Relaxed structures from a DFT study of the reaction SiH3(NiPr2) → SiH3* + NiPr2* (dissociative adsorption) on bare Rh(111)

They can include metastable forms and reference structures, such as a clean host or a free molecule. Learned potentials proposed many of the starting structures, and made any amorphous part.

A slab (C6H17NRh64Si, net moment 2.1 μB), relaxed in r2SCAN+rVV10 with the first 32 atoms held:
89
Lattice="10.7142 0 0 -5.3571 9.2788 0 0 0 25" pbc="T T F"
Rh 0 1.546 6
Rh 2.679 1.546 6
Rh 5.357 1.546 6
Rh 8.036 1.546 6
Rh -1.339 3.866 6
Rh 1.339 3.866 6
Rh 4.018 3.866 6
Rh 6.696 3.866 6
Rh -2.679 6.186 6
Rh 0 6.186 6
Rh 2.679 6.186 6
Rh 5.357 6.186 6
Rh -4.018 8.506 6
Rh -1.339 8.506 6
Rh 1.339 8.506 6
Rh 4.018 8.506 6
Rh 1.339 0.773 8.187
Rh 4.018 0.773 8.187
Rh 6.696 0.773 8.187
Rh 9.375 0.773 8.187
Rh 0 3.093 8.187
Rh 2.679 3.093 8.187
Rh 5.357 3.093 8.187
Rh 8.036 3.093 8.187
Rh -1.339 5.413 8.187
Rh 1.339 5.413 8.187
Rh 4.018 5.413 8.187
Rh 6.696 5.413 8.187
Rh -2.679 7.732 8.187
Rh 0 7.732 8.187
Rh 2.679 7.732 8.187
Rh 5.357 7.732 8.187
Rh 0.01 0.002 10.341
Rh 8.034 0.002 10.335
Rh -1.331 2.319 10.332
Rh 1.345 2.307 10.347
Rh 6.681 2.324 10.331
Rh -0.003 4.645 10.334
Rh 2.686 4.633 10.333
Rh 5.362 4.638 10.339
Rh -4.011 6.963 10.34
Rh -1.353 6.969 10.344
Rh 1.329 6.971 10.33
Rh 4.025 6.959 10.339
Rh 5.345 0.038 10.382
Rh 4.013 2.305 10.363
Rh 8.013 4.642 10.374
Rh -2.678 9.277 10.358
Rh 8.076 1.525 12.455
Rh -0.017 1.575 12.486
Rh -1.322 3.881 12.486
Rh 1.317 3.893 12.495
Rh 3.987 3.907 12.462
Rh -2.673 6.157 12.506
Rh 0.002 6.186 12.496
Rh 2.654 6.189 12.49
Rh 5.35 6.163 12.509
Rh 1.35 8.489 12.493
Rh 3.984 8.501 12.518
Rh 2.665 1.615 12.641
Rh 6.719 3.83 12.612
Rh -4.056 8.483 12.587
Rh -1.269 8.478 12.556
Rh 5.42 1.594 12.665
H 5.353 7.751 13.543
H 2.477 1.953 14.186
Si -2.644 9.209 14.204
H 8.004 1.823 14.316
N 6.124 2.757 14.321
H 4.255 3.65 14.428
H 6.075 5.402 14.887
H 6.206 0.187 15.13
C 7.225 2.106 15.081
C 5.101 3.469 15.138
H 8.251 3.973 15.5
C 5.504 4.855 15.645
H -2.686 9.192 15.696
C 6.874 0.782 15.759
H 7.797 0.213 15.896
H 4.247 1.637 15.944
H 4.595 5.423 15.856
C 8.006 3.035 16.003
H 8.941 2.541 16.278
C 4.484 2.65 16.264
H 3.558 3.136 16.578
H 6.096 4.809 16.558
H 6.415 0.922 16.737
H 7.46 3.246 16.924
H 5.143 2.602 17.133
